Relaxed point defects in NaLi2LaBi2 (P-3m1)

Each is one defect in a periodic cell, named by the atoms that it adds and removes. Nearby atoms may have rearranged, and its site needn't be the most stable one. Unless it was free, the lattice is the bulk crystal's, which may come from another functional.

One interstitial C atom (Bi16CLa8Li16Na8, charge -2), loosely relaxed in r2SCAN+rVV10:
49
Lattice="-4.7984 -8.3111 0 -9.5968 0 0 0 0 -15.4162" pbc="T T T"
Na -9.604 -8.293 -15.366
Na -11.992 -4.17 -15.364
Na -7.252 -4.192 -15.37
Li -7.171 -1.434 -14.164
Li -4.829 -5.493 -14.135
Li -2.474 -1.426 -14.051
Li -9.621 -5.555 -13.811
Bi -12.09 -6.984 -13.653
Bi -7.128 -6.981 -13.642
Bi -9.607 -2.687 -13.64
Bi -4.81 -2.781 -13.395
La -9.618 -7.951 -11.591
La -11.692 -4.354 -11.59
La -7.548 -4.348 -11.575
La -9.59 -0.006 -11.634
C -9.618 -5.555 -11.51
Li -4.801 -2.776 -10.224
Bi -4.805 -5.59 -9.693
Bi -7.242 -1.367 -9.692
Bi -2.381 -1.376 -9.705
Bi -9.607 -5.548 -9.192
Li -12.041 -6.955 -8.801
Li -7.158 -6.954 -8.799
Li -9.598 -2.728 -8.805
Na -6.968 -4.025 -7.822
Na -2.636 -4.019 -7.815
Na -4.796 -0.277 -7.815
Na -0.012 -0.014 -7.751
Li -4.798 -5.574 -6.505
Li -7.222 -1.374 -6.51
Li -2.379 -1.377 -6.459
Li -9.605 -5.549 -6.262
Bi -12.006 -6.936 -5.757
Bi -7.185 -6.934 -5.751
Bi -9.594 -2.763 -5.755
Bi -4.801 -2.774 -5.702
La -7.191 -4.158 -3.856
La -2.438 -4.17 -3.853
La -4.82 -0.026 -3.859
La -0.01 -0.004 -3.84
Bi -9.627 -5.554 -1.998
Bi -4.825 -5.537 -1.985
Bi -7.206 -1.413 -1.981
Bi -2.424 -1.398 -1.996
Li -12.028 -6.943 -1.207
Li -7.22 -6.937 -1.226
Li -9.62 -2.782 -1.219
Li -4.817 -2.781 -1.077
Na -0.035 -0.019 -0.032

One interstitial C atom (Bi16CLa8Li16Na8, charge -1, atomic moments summing to 0.7 μB), loosely relaxed in r2SCAN+rVV10:
49
Lattice="-4.7984 -8.3111 0 -9.5968 0 0 0 0 -15.4162" pbc="T T T"
Na -11.941 -4.124 -15.368
Na -7.136 -3.866 -15.307
Na -9.313 -0.094 -15.307
Na -4.964 -0.098 -15.305
Li -9.57 -5.485 -14.313
Li -4.663 -5.468 -14.257
Li -2.333 -1.403 -14.299
Bi -7.099 -6.884 -13.853
Bi -11.909 -6.856 -13.396
Bi -9.563 -2.76 -13.432
Bi -4.695 -2.741 -13.398
Li -7.134 -1.353 -12.999
C -7.12 -6.895 -11.567
La -5.018 -8.185 -11.521
La -9.267 -8.107 -11.475
La -7.215 -4.419 -11.515
La -11.959 -4.133 -11.491
Bi -7.166 -1.362 -9.725
Bi -9.645 -5.471 -9.452
Bi -4.693 -5.472 -9.524
Bi -2.37 -1.453 -9.461
Li -7.14 -6.891 -9.295
Li -11.955 -6.967 -8.909
Li -9.515 -2.718 -8.914
Li -4.823 -2.707 -8.904
Na -4.797 -8.262 -7.705
Na -9.496 -8.25 -7.692
Na -7.16 -4.178 -7.705
Na -11.947 -4.126 -7.642
Li -7.148 -1.355 -6.601
Li -4.751 -5.512 -6.452
Li -9.549 -5.503 -6.435
Li -2.342 -1.359 -6.436
Bi -11.946 -6.907 -5.726
Bi -7.137 -6.89 -5.689
Bi -9.538 -2.734 -5.7
Bi -4.76 -2.733 -5.729
La -14.32 -8.279 -3.808
La -9.577 -8.302 -3.829
La -11.96 -4.132 -3.836
La -7.131 -4.102 -3.81
Bi -7.157 -1.357 -1.991
Bi -9.57 -5.51 -1.942
Bi -4.761 -5.514 -1.899
Bi -2.365 -1.368 -1.934
Li -7.165 -6.901 -1.423
Li -11.949 -6.875 -1.193
Li -9.572 -2.753 -1.219
Li -4.734 -2.752 -1.185

One interstitial C atom (Bi16CLa8Li16Na8, charge +1, atomic moments summing to 0.7 μB), loosely relaxed in r2SCAN+rVV10:
49
Lattice="-4.7984 -8.3111 0 -9.5968 0 0 0 0 -15.4162" pbc="T T T"
Li -2.4 -1.392 -14.291
Li -4.767 -5.484 -14.207
Li -7.127 -1.395 -14.217
Li -9.534 -5.508 -13.916
Bi -7.075 -6.951 -13.539
Bi -4.798 -2.771 -13.546
Bi -9.549 -2.658 -13.54
Bi -11.964 -6.921 -13.361
C -10.271 -5.911 -11.921
La -7.227 -4.17 -11.666
La -2.389 -4.087 -11.567
La -4.725 -0.02 -11.585
La -0.058 -0.035 -11.514
Bi -4.85 -5.534 -9.686
Bi -7.217 -1.431 -9.687
Bi -9.713 -5.606 -9.618
Bi -2.393 -1.379 -9.577
Li -12.112 -6.991 -8.875
Li -7.202 -6.949 -8.907
Li -9.62 -2.762 -8.906
Li -4.825 -2.784 -8.887
Na -7.196 -4.158 -7.718
Na -2.421 -4.169 -7.691
Na -4.822 -0.011 -7.697
Na -0.026 -0.015 -7.692
Li -4.808 -5.54 -6.542
Li -7.198 -1.398 -6.549
Li -2.408 -1.391 -6.514
Li -9.619 -5.555 -6.168
Bi -12.007 -6.936 -5.782
Bi -7.208 -6.906 -5.791
Bi -9.583 -2.793 -5.793
Bi -4.796 -2.773 -5.787
La -4.794 -0.037 -3.856
La -0.019 -0.009 -3.883
La -7.164 -4.139 -3.829
La -2.423 -4.143 -3.848
Bi -9.59 -5.538 -1.994
Bi -2.399 -1.385 -1.977
Bi -4.779 -5.556 -1.942
Bi -7.2 -1.363 -1.939
Li -11.966 -6.909 -1.436
Li -7.191 -6.929 -1.26
Li -9.599 -2.765 -1.251
Li -4.787 -2.767 -1.131
Na -0.002 -0.001 -0.052
Na -9.58 -8.236 -0.014
Na -11.923 -4.19 -0.006
Na -7.227 -4.176 -0.027

One interstitial C atom (Bi16CLa8Li16Na8, charge +3, atomic moments summing to 0.6 μB), loosely relaxed in r2SCAN+rVV10:
49
Lattice="-4.7984 -8.3111 0 -9.5968 0 0 0 0 -15.4162" pbc="T T T"
Li -9.605 -5.412 -14.519
Li -4.774 -5.435 -14.418
Li -7.125 -1.395 -14.155
Li -2.461 -1.4 -14.214
Bi -11.847 -6.876 -13.479
Bi -7.388 -6.833 -13.521
Bi -9.574 -2.705 -13.516
C -9.624 -7.324 -13.408
Bi -4.781 -2.863 -13.392
La -11.926 -4.094 -11.477
La -7.293 -4.092 -11.511
La -9.662 -0.147 -11.429
La -4.831 -0.15 -11.347
Bi -4.791 -5.586 -9.808
Bi -9.61 -5.563 -9.566
Bi -7.272 -1.43 -9.56
Bi -2.356 -1.421 -9.537
Li -12.012 -6.934 -8.92
Li -7.187 -6.916 -8.873
Li -4.811 -2.822 -8.867
Li -9.599 -2.806 -8.751
Na -4.797 -8.294 -7.653
Na -12.018 -4.203 -7.65
Na -7.194 -4.191 -7.659
Na -4.809 -0.005 -7.651
Li -9.598 -5.545 -6.48
Li -7.216 -1.402 -6.463
Li -2.394 -1.398 -6.451
Li -4.809 -5.556 -6.369
Bi -12 -6.933 -5.758
Bi -7.188 -6.927 -5.766
Bi -4.797 -2.785 -5.777
Bi -9.594 -2.775 -5.713
La -11.983 -4.154 -3.879
La -7.204 -4.158 -3.863
La -9.596 -0.021 -3.869
La -4.794 0 -3.883
Bi -9.613 -5.53 -2.009
Bi -4.813 -5.558 -1.905
Bi -7.198 -1.382 -1.934
Bi -2.409 -1.377 -1.942
Li -11.984 -6.902 -1.398
Li -7.215 -6.9 -1.363
Li -9.6 -2.785 -1.285
Li -4.788 -2.784 -1.305
Na -4.804 -0.067 -0.201
Na -7.19 -4.061 -0.06
Na -2.408 -4.073 -0.063
Na -9.584 -0.079 -0.114

One interstitial Zn atom (Bi16La8Li16Na8Zn, charge +2), loosely relaxed in r2SCAN+rVV10:
49
Lattice="-4.7984 -8.3111 0 -9.5968 0 0 0 0 -15.4162" pbc="T T T"
Li -9.597 -5.516 -14.861
Li -4.809 -5.505 -14.192
Li -7.186 -1.389 -14.206
Li -2.42 -1.384 -14.199
Bi -11.923 -6.869 -13.492
Bi -7.275 -6.866 -13.46
Bi -9.594 -2.842 -13.465
Bi -4.792 -2.75 -13.499
Zn -9.62 -5.536 -12.431
La -4.825 -8.305 -11.492
La -7.083 -4.064 -11.502
La -4.825 -0.162 -11.457
La -2.576 -4.081 -11.449
Bi -9.62 -5.534 -9.667
Bi -4.817 -5.558 -9.594
Bi -7.238 -1.365 -9.594
Bi -2.412 -1.374 -9.622
Li -7.215 -6.923 -8.878
Li -9.619 -2.754 -8.871
Li -12.019 -6.923 -8.849
Li -4.824 -2.765 -8.759
Na -9.605 -8.268 -7.656
Na -11.98 -4.161 -7.658
Na -7.241 -4.164 -7.658
Na -4.819 -8.3 -7.646
Li -4.806 -5.525 -6.468
Li -7.204 -1.373 -6.48
Li -2.41 -1.376 -6.472
Li -9.61 -5.531 -6.22
Bi -12.005 -6.915 -5.769
Bi -7.204 -6.91 -5.772
Bi -9.599 -2.759 -5.773
Bi -4.798 -2.753 -5.779
La -4.813 -8.296 -3.858
La -7.169 -4.123 -3.866
La -2.456 -4.132 -3.867
La -4.827 -0.037 -3.87
Bi -9.607 -5.53 -2.14
Bi -4.809 -5.544 -1.924
Bi -7.226 -1.366 -1.918
Bi -2.409 -1.372 -1.929
Li -11.971 -6.895 -1.265
Li -7.245 -6.896 -1.277
Li -9.611 -2.802 -1.252
Li -4.807 -2.755 -1.288
Na -4.819 -8.297 -0.099
Na -7.128 -4.107 -0.053
Na -2.482 -4.112 -0.033
Na -4.807 -0.056 -0.031

One interstitial Zn atom (Bi16La8Li16Na8Zn), loosely relaxed in r2SCAN+rVV10:
49
Lattice="-4.7984 -8.3111 0 -9.5968 0 0 0 0 -15.4162" pbc="T T T"
Na -7.126 -4.12 -15.409
Na -2.464 -4.135 -15.402
Na -4.81 -0.072 -15.405
Li -9.568 -5.529 -14.765
Li -4.818 -5.554 -14.178
Li -7.216 -1.399 -14.188
Li -2.406 -1.391 -14.139
Bi -12.02 -6.953 -13.511
Bi -7.209 -6.905 -13.493
Bi -9.573 -2.787 -13.499
Bi -4.792 -2.773 -13.497
Zn -9.654 -5.562 -12.384
La -0.007 -0.008 -11.574
La -7.144 -4.121 -11.514
La -2.482 -4.139 -11.464
La -4.825 -0.081 -11.472
Bi -4.828 -5.574 -9.597
Bi -7.241 -1.393 -9.598
Bi -2.429 -1.4 -9.613
Bi -9.622 -5.555 -9.44
Li -12.02 -6.942 -8.909
Li -7.215 -6.944 -8.878
Li -9.62 -2.779 -8.881
Li -4.821 -2.787 -8.861
Na -12.005 -4.174 -7.661
Na -7.225 -4.172 -7.666
Na -4.818 -0.001 -7.663
Na -0.019 -0.012 -7.709
Li -4.809 -5.56 -6.495
Li -7.217 -1.389 -6.494
Li -2.4 -1.389 -6.5
Li -9.603 -5.548 -6.402
Bi -4.802 -2.777 -5.768
Bi -12.007 -6.935 -5.74
Bi -7.196 -6.938 -5.73
Bi -9.603 -2.768 -5.73
La -7.172 -4.151 -3.854
La -2.443 -4.158 -3.861
La -4.825 -0.043 -3.862
La -9.598 -0.004 -3.826
Bi -9.613 -5.554 -2.076
Bi -4.815 -5.549 -1.927
Bi -7.21 -1.4 -1.929
Bi -2.416 -1.397 -1.928
Li -11.992 -6.927 -1.216
Li -7.23 -6.92 -1.235
Li -9.604 -2.806 -1.231
Li -4.804 -2.777 -1.214
Na -0.025 -0.016 -0.018

One interstitial Zn atom (Bi16La8Li16Na8Zn, charge +1, atomic moments summing to 0.5 μB), loosely relaxed in r2SCAN+rVV10:
49
Lattice="-4.7984 -8.3111 0 -9.5968 0 0 0 0 -15.4162" pbc="T T T"
Li -9.59 -5.541 -14.794
Li -4.813 -5.551 -14.19
Li -7.213 -1.395 -14.19
Li -2.41 -1.396 -14.177
Bi -11.963 -6.918 -13.509
Bi -7.256 -6.889 -13.461
Bi -9.582 -2.836 -13.474
Bi -4.795 -2.775 -13.517
Zn -9.65 -5.559 -12.38
La -7.09 -4.095 -11.489
La -2.526 -4.115 -11.459
La -4.833 -0.14 -11.47
La -9.598 -0.007 -11.523
Bi -4.823 -5.571 -9.591
Bi -7.237 -1.391 -9.588
Bi -2.42 -1.397 -9.607
Bi -9.618 -5.557 -9.529
Li -12.025 -6.943 -8.87
Li -7.209 -6.947 -8.873
Li -9.619 -2.773 -8.871
Li -4.82 -2.786 -8.807
Na -11.996 -4.174 -7.651
Na -7.227 -4.175 -7.66
Na -0.02 -0.013 -7.673
Na -9.612 -8.305 -7.65
Li -4.808 -5.554 -6.488
Li -7.212 -1.393 -6.487
Li -2.402 -1.39 -6.482
Li -9.604 -5.548 -6.327
Bi -12.005 -6.936 -5.756
Bi -4.8 -2.776 -5.773
Bi -7.2 -6.931 -5.745
Bi -9.599 -2.775 -5.746
La -7.187 -4.146 -3.857
La -2.427 -4.149 -3.85
La -4.806 -0.034 -3.847
La -0.02 -0.018 -3.849
Bi -9.613 -5.551 -2.079
Bi -4.816 -5.56 -1.925
Bi -7.222 -1.393 -1.924
Bi -2.414 -1.395 -1.932
Li -7.239 -6.92 -1.253
Li -4.807 -2.779 -1.252
Li -11.986 -6.923 -1.242
Li -9.611 -2.81 -1.25
Na -0.022 -0.014 -0.056
Na -7.141 -4.124 -0.018
Na -2.464 -4.135 -0.008
Na -4.811 -0.076 -0.011

One interstitial Co atom (Bi16CoLa8Li16Na8, charge +3), loosely relaxed in r2SCAN+rVV10:
49
Lattice="-4.7984 -8.3111 0 -9.5968 0 0 0 0 -15.4162" pbc="T T T"
Na -12.003 -4.208 -15.413
Li -9.42 -5.67 -14.565
Li -2.389 -1.447 -14.266
Li -4.783 -5.574 -14.233
Li -7.161 -1.437 -14.237
Bi -7.158 -6.994 -13.494
Bi -4.829 -2.773 -13.536
Bi -11.902 -6.885 -13.419
Bi -9.581 -2.971 -13.425
Co -10.292 -5.208 -12.213
La -7.088 -4.205 -11.618
La -4.729 -0.074 -11.598
La -0.115 -0.024 -11.49
La -2.633 -4.062 -11.441
Bi -9.664 -5.515 -9.743
Bi -7.235 -1.401 -9.724
Bi -4.879 -5.608 -9.572
Bi -2.44 -1.333 -9.584
Li -12.099 -6.964 -8.849
Li -7.262 -6.923 -8.807
Li -4.857 -2.779 -8.82
Li -9.667 -2.738 -8.834
Na -7.231 -4.154 -7.672
Na -2.43 -4.182 -7.654
Na -4.843 -0.022 -7.673
Na -0.036 -0.021 -7.655
Li -4.84 -5.575 -6.471
Li -7.234 -1.411 -6.472
Li -2.436 -1.413 -6.485
Li -9.638 -5.562 -6.313
Bi -12.018 -6.953 -5.787
Bi -7.235 -6.95 -5.762
Bi -9.619 -2.789 -5.781
Bi -4.828 -2.799 -5.768
La -7.179 -4.174 -3.885
La -2.434 -4.172 -3.875
La -4.807 -0.065 -3.882
La -0.023 -0.023 -3.861
Bi -9.604 -5.582 -1.982
Bi -4.803 -5.575 -1.926
Bi -7.228 -1.415 -1.886
Bi -2.402 -1.421 -1.929
Li -11.984 -6.95 -1.37
Li -9.6 -2.827 -1.327
Li -4.785 -2.806 -1.261
Li -7.207 -6.956 -1.238
Na -7.129 -4.173 -0.059
Na -4.796 -0.094 -0.052
Na -0.021 -0.016 -0.054

One interstitial Co atom (Bi16CoLa8Li16Na8, charge +1, atomic moments summing to 1.9 μB), loosely relaxed in r2SCAN+rVV10:
49
Lattice="-4.7984 -8.3111 0 -9.5968 0 0 0 0 -15.4162" pbc="T T T"
Na -2.469 -4.152 -15.41
Na -4.804 -0.068 -15.408
Li -9.612 -5.526 -14.775
Li -4.807 -5.574 -14.179
Li -7.199 -1.419 -14.186
Li -2.404 -1.416 -14.177
Bi -4.792 -2.804 -13.512
Bi -11.921 -6.912 -13.44
Bi -7.287 -6.906 -13.427
Bi -9.596 -2.892 -13.435
Co -9.607 -5.579 -12.352
La -7.11 -4.108 -11.507
La -2.523 -4.147 -11.483
La -4.846 -0.146 -11.475
La -9.599 -0.033 -11.518
Bi -9.617 -5.576 -9.639
Bi -4.815 -5.611 -9.578
Bi -7.243 -1.408 -9.576
Bi -2.406 -1.426 -9.595
Li -7.212 -6.974 -8.873
Li -9.617 -2.799 -8.869
Li -12.02 -6.968 -8.848
Li -4.824 -2.813 -8.79
Na -11.994 -4.195 -7.651
Na -7.23 -4.201 -7.655
Na -4.81 -0.018 -7.658
Na -9.618 -0.039 -7.65
Li -4.808 -5.574 -6.475
Li -7.21 -1.413 -6.476
Li -2.408 -1.413 -6.468
Li -9.611 -5.572 -6.316
Bi -12.005 -6.956 -5.751
Bi -4.803 -2.795 -5.765
Bi -7.206 -6.951 -5.745
Bi -9.602 -2.798 -5.747
La -2.441 -4.183 -3.851
La -7.186 -4.161 -3.847
La -4.828 -0.058 -3.85
La -9.604 -0.029 -3.842
Bi -9.613 -5.57 -2.062
Bi -4.815 -5.576 -1.921
Bi -7.222 -1.411 -1.92
Bi -2.412 -1.413 -1.924
Li -11.994 -6.945 -1.219
Li -7.229 -6.943 -1.234
Li -9.611 -2.821 -1.233
Li -4.813 -2.793 -1.229
Na -7.149 -4.154 0.001
Na -9.609 -0.031 -0.041

One interstitial Co atom (Bi16CoLa8Li16Na8, charge -1), loosely relaxed in r2SCAN+rVV10:
49
Lattice="-4.7984 -8.3111 0 -9.5968 0 0 0 0 -15.4162" pbc="T T T"
Na -2.454 -4.172 -15.407
Na -7.173 -4.141 -15.404
Na -4.843 -0.031 -15.399
Li -9.603 -5.535 -14.367
Li -4.83 -5.511 -14.156
Li -7.188 -1.426 -14.154
Li -2.422 -1.394 -14.21
Bi -12.061 -6.958 -13.57
Bi -7.206 -6.922 -13.514
Bi -9.598 -2.772 -13.516
Bi -4.805 -2.78 -13.465
Co -10.307 -6.036 -11.855
La -9.586 -8.283 -11.558
La -11.949 -4.183 -11.563
La -0.032 -0.023 -11.56
La -7.254 -4.192 -11.545
Li -11.899 -6.88 -9.563
Bi -4.817 -5.555 -9.641
Bi -7.222 -1.397 -9.639
Bi -2.389 -1.382 -9.606
Bi -9.494 -5.464 -9.444
Li -4.78 -2.763 -9.024
Li -7.152 -6.957 -8.82
Li -9.6 -2.707 -8.821
Na -9.672 -8.29 -7.716
Na -14.264 -8.234 -7.748
Na -12.014 -4.235 -7.715
Na -7.134 -4.121 -7.714
Li -2.372 -1.374 -6.582
Li -4.8 -5.543 -6.457
Li -7.198 -1.388 -6.461
Li -9.587 -5.541 -6.421
Bi -4.787 -2.766 -5.76
Bi -11.995 -6.927 -5.69
Bi -7.186 -6.928 -5.729
Bi -9.589 -2.765 -5.732
La -7.175 -4.152 -3.836
La -2.421 -4.148 -3.847
La -9.597 -0.003 -3.828
La -4.808 -0.021 -3.848
Bi -9.603 -5.544 -1.957
Bi -4.817 -5.546 -1.941
Bi -7.212 -1.399 -1.939
Bi -2.422 -1.396 -1.924
Li -11.994 -6.923 -1.24
Li -7.222 -6.929 -1.168
Li -9.612 -2.789 -1.169
Li -4.814 -2.779 -1.174
Na -0.001 -0.002 -0.001

One interstitial Co atom (Bi16CoLa8Li16Na8, atomic moments summing to 1 μB), loosely relaxed in r2SCAN+rVV10:
49
Lattice="-4.7984 -8.3111 0 -9.5968 0 0 0 0 -15.4162" pbc="T T T"
Na -2.472 -4.14 -15.414
Na -4.818 -0.007 -15.356
Li -9.59 -5.411 -14.554
Li -7.196 -1.407 -14.174
Li -2.424 -1.377 -14.185
Li -4.824 -5.522 -14.145
Bi -12.007 -6.928 -13.493
Bi -7.251 -6.88 -13.476
Bi -4.792 -2.815 -13.497
Bi -9.608 -2.747 -13.49
Co -9.734 -6.298 -12.214
La -11.97 -4.163 -11.546
La -7.254 -4.199 -11.54
La -9.61 -0.036 -11.527
La -4.79 -0.206 -11.441
Bi -4.813 -5.572 -9.644
Bi -9.601 -5.541 -9.579
Bi -7.261 -1.413 -9.58
Bi -2.374 -1.449 -9.573
Li -12.006 -6.951 -8.919
Li -7.2 -6.965 -8.877
Li -4.817 -2.808 -8.888
Li -9.596 -2.785 -8.845
Na -12.004 -4.191 -7.702
Na -7.198 -4.185 -7.697
Na -9.598 -0.022 -7.689
Na -4.812 -0.023 -7.679
Li -4.802 -5.561 -6.503
Li -7.209 -1.409 -6.5
Li -2.394 -1.412 -6.5
Li -9.602 -5.569 -6.397
Bi -4.8 -2.787 -5.757
Bi -12.004 -6.94 -5.748
Bi -7.195 -6.941 -5.746
Bi -9.595 -2.8 -5.737
La -7.187 -4.165 -3.85
La -2.429 -4.148 -3.842
La -4.801 -0.036 -3.845
La -0.026 -0.026 -3.836
Bi -9.618 -5.545 -2.001
Bi -4.817 -5.568 -1.925
Bi -7.216 -1.393 -1.931
Bi -2.422 -1.391 -1.933
Li -11.994 -6.926 -1.23
Li -7.242 -6.925 -1.193
Li -9.618 -2.787 -1.185
Li -4.811 -2.766 -1.188
Na -7.145 -4.126 -0.007
Na -0.015 -0.012 -0.004

One interstitial Co atom (Bi16CoLa8Li16Na8, charge +2, atomic moments summing to 2.6 μB), loosely relaxed in r2SCAN+rVV10:
49
Lattice="-4.7984 -8.3111 0 -9.5968 0 0 0 0 -15.4162" pbc="T T T"
Na -2.453 -4.16 -15.414
Li -9.56 -5.592 -14.841
Li -4.822 -5.548 -14.191
Li -7.222 -1.407 -14.173
Li -2.429 -1.404 -14.187
Bi -11.921 -6.893 -13.461
Bi -4.816 -2.779 -13.515
Bi -7.31 -6.885 -13.436
Bi -9.614 -2.9 -13.449
Co -9.637 -5.55 -12.431
La -7.115 -4.112 -11.506
La -2.549 -4.113 -11.499
La -4.828 -0.141 -11.492
La -0.05 -0.023 -11.459
Bi -9.634 -5.556 -9.692
Bi -4.843 -5.597 -9.598
Bi -7.262 -1.39 -9.614
Bi -2.433 -1.395 -9.62
Li -7.234 -6.953 -8.874
Li -12.037 -6.948 -8.868
Li -9.639 -2.775 -8.886
Li -4.845 -2.791 -8.796
Na -12.009 -4.186 -7.664
Na -7.26 -4.187 -7.673
Na -4.837 -0.006 -7.665
Na -0.037 -0.022 -7.669
Li -4.836 -5.57 -6.482
Li -7.24 -1.409 -6.484
Li -2.432 -1.41 -6.489
Li -9.638 -5.568 -6.268
Bi -12.031 -6.953 -5.768
Bi -7.225 -6.952 -5.76
Bi -9.626 -2.79 -5.761
Bi -4.827 -2.794 -5.78
La -7.175 -4.156 -3.86
La -2.464 -4.17 -3.869
La -4.827 -0.069 -3.867
La -0.019 -0.023 -3.854
Bi -9.626 -5.567 -2.101
Bi -4.833 -5.575 -1.911
Bi -7.236 -1.408 -1.903
Bi -2.428 -1.409 -1.921
Li -12.003 -6.937 -1.299
Li -7.25 -6.935 -1.273
Li -9.623 -2.819 -1.306
Li -4.815 -2.799 -1.251
Na -0.034 -0.025 -0.058
Na -7.158 -4.131 -0.016
Na -4.828 -0.094 -0.014

One interstitial Ag atom (AgBi16La8Li16Na8, charge +1), loosely relaxed in r2SCAN+rVV10:
49
Lattice="-4.7984 -8.3111 0 -9.5968 0 0 0 0 -15.4162" pbc="T T T"
Na -7.144 -4.128 -15.403
Na -2.464 -4.139 -15.409
Na -4.816 -0.068 -15.408
Li -9.581 -5.536 -14.816
Li -4.809 -5.541 -14.202
Li -7.204 -1.399 -14.2
Li -2.413 -1.398 -14.201
Bi -12 -6.928 -13.494
Bi -7.206 -6.934 -13.484
Bi -9.608 -2.787 -13.481
Bi -4.796 -2.773 -13.491
Ag -9.625 -5.559 -12.416
La -7.103 -4.096 -11.483
La -4.826 -0.143 -11.454
La -0.019 -0.014 -11.533
La -2.54 -4.108 -11.45
Bi -9.618 -5.552 -9.574
Bi -4.821 -5.574 -9.594
Bi -7.239 -1.39 -9.589
Bi -2.417 -1.397 -9.605
Li -7.217 -6.942 -8.865
Li -9.62 -2.779 -8.862
Li -12.019 -6.94 -8.85
Li -4.826 -2.787 -8.779
Na -9.61 -8.299 -7.662
Na -11.992 -4.178 -7.66
Na -7.235 -4.18 -7.663
Na -0.022 -0.014 -7.664
Li -4.809 -5.554 -6.485
Li -7.21 -1.393 -6.487
Li -2.407 -1.394 -6.479
Li -9.609 -5.551 -6.319
Bi -12.008 -6.938 -5.756
Bi -7.201 -6.934 -5.751
Bi -9.601 -2.775 -5.752
Bi -4.801 -2.778 -5.774
La -4.812 -0.034 -3.853
La -7.181 -4.156 -3.847
La -2.434 -4.156 -3.847
La -0.01 -0.01 -3.839
Bi -9.613 -5.552 -2.103
Bi -4.816 -5.555 -1.93
Bi -7.218 -1.395 -1.928
Bi -2.417 -1.396 -1.937
Li -4.81 -2.779 -1.253
Li -11.99 -6.923 -1.225
Li -7.24 -6.921 -1.231
Li -9.613 -2.811 -1.226
Na -0.018 -0.012 -0.059

One interstitial Ag atom (AgBi16La8Li16Na8, charge -1), loosely relaxed in r2SCAN+rVV10:
49
Lattice="-4.7984 -8.3111 0 -9.5968 0 0 0 0 -15.4162" pbc="T T T"
Na -7.128 -4.132 -15.402
Na -2.451 -4.125 -15.374
Na -4.788 -0.067 -15.377
Li -9.565 -5.526 -14.77
Li -4.815 -5.558 -14.168
Li -7.216 -1.395 -14.19
Li -2.395 -1.385 -14.064
Bi -4.781 -2.773 -13.554
Bi -12.003 -6.943 -13.542
Bi -7.18 -6.924 -13.518
Bi -9.573 -2.769 -13.523
Ag -9.631 -5.563 -12.393
La -0.01 -0.01 -11.566
La -7.125 -4.107 -11.535
La -2.502 -4.119 -11.456
La -4.832 -0.114 -11.478
Bi -4.841 -5.575 -9.574
Bi -7.254 -1.396 -9.572
Bi -2.428 -1.398 -9.573
Bi -9.641 -5.561 -9.413
Li -12.024 -6.945 -8.942
Li -7.222 -6.941 -8.882
Li -9.618 -2.786 -8.887
Li -4.824 -2.788 -8.916
Na -7.234 -4.175 -7.697
Na -2.417 -4.177 -7.66
Na -4.826 0 -7.664
Na -0.021 -0.01 -7.713
Li -4.82 -5.559 -6.492
Li -7.225 -1.393 -6.492
Li -2.404 -1.387 -6.494
Li -9.607 -5.545 -6.4
Bi -4.807 -2.777 -5.771
Bi -12.01 -6.937 -5.738
Bi -7.201 -6.934 -5.728
Bi -9.603 -2.771 -5.727
La -7.179 -4.152 -3.859
La -2.44 -4.155 -3.857
La -4.81 -0.042 -3.855
La -0.021 -0.017 -3.849
Bi -9.617 -5.554 -2.075
Bi -4.817 -5.555 -1.92
Bi -7.22 -1.396 -1.917
Bi -2.425 -1.401 -1.947
Li -11.992 -6.928 -1.19
Li -7.227 -6.929 -1.227
Li -9.609 -2.802 -1.22
Li -4.804 -2.778 -1.21
Na -0.027 -0.018 0.001

One interstitial Ag atom (AgBi16La8Li16Na8, atomic moments summing to 0.4 μB), loosely relaxed in r2SCAN+rVV10:
49
Lattice="-4.7984 -8.3111 0 -9.5968 0 0 0 0 -15.4162" pbc="T T T"
Na -7.14 -4.127 -15.407
Na -2.461 -4.135 -15.396
Na -4.806 -0.071 -15.408
Li -9.586 -5.539 -14.796
Li -4.813 -5.554 -14.182
Li -7.215 -1.393 -14.192
Li -2.405 -1.391 -14.138
Bi -11.998 -6.934 -13.504
Bi -7.202 -6.927 -13.491
Bi -9.592 -2.783 -13.494
Bi -4.794 -2.773 -13.528
Ag -9.625 -5.561 -12.391
La -0.016 -0.01 -11.558
La -7.084 -4.087 -11.487
La -4.824 -0.146 -11.454
La -2.537 -4.113 -11.448
Bi -4.832 -5.576 -9.583
Bi -7.247 -1.394 -9.582
Bi -2.418 -1.394 -9.587
Bi -9.628 -5.557 -9.505
Li -12.02 -6.942 -8.89
Li -7.218 -6.94 -8.877
Li -9.617 -2.783 -8.878
Li -4.822 -2.787 -8.846
Na -9.616 -8.307 -7.667
Na -12.001 -4.173 -7.667
Na -7.232 -4.176 -7.679
Na -0.022 -0.012 -7.703
Li -4.813 -5.557 -6.497
Li -7.218 -1.392 -6.496
Li -2.405 -1.39 -6.493
Li -9.608 -5.548 -6.392
Bi -4.805 -2.778 -5.768
Bi -12.01 -6.938 -5.748
Bi -7.202 -6.934 -5.739
Bi -9.604 -2.772 -5.74
La -2.434 -4.155 -3.851
La -7.18 -4.149 -3.856
La -4.814 -0.04 -3.852
La -0.01 -0.008 -3.827
Bi -9.613 -5.553 -2.095
Bi -4.816 -5.556 -1.934
Bi -7.22 -1.394 -1.933
Bi -2.416 -1.399 -1.939
Li -11.992 -6.926 -1.195
Li -7.232 -6.924 -1.22
Li -9.61 -2.807 -1.214
Li -4.808 -2.78 -1.231
Na -0.022 -0.015 -0.015
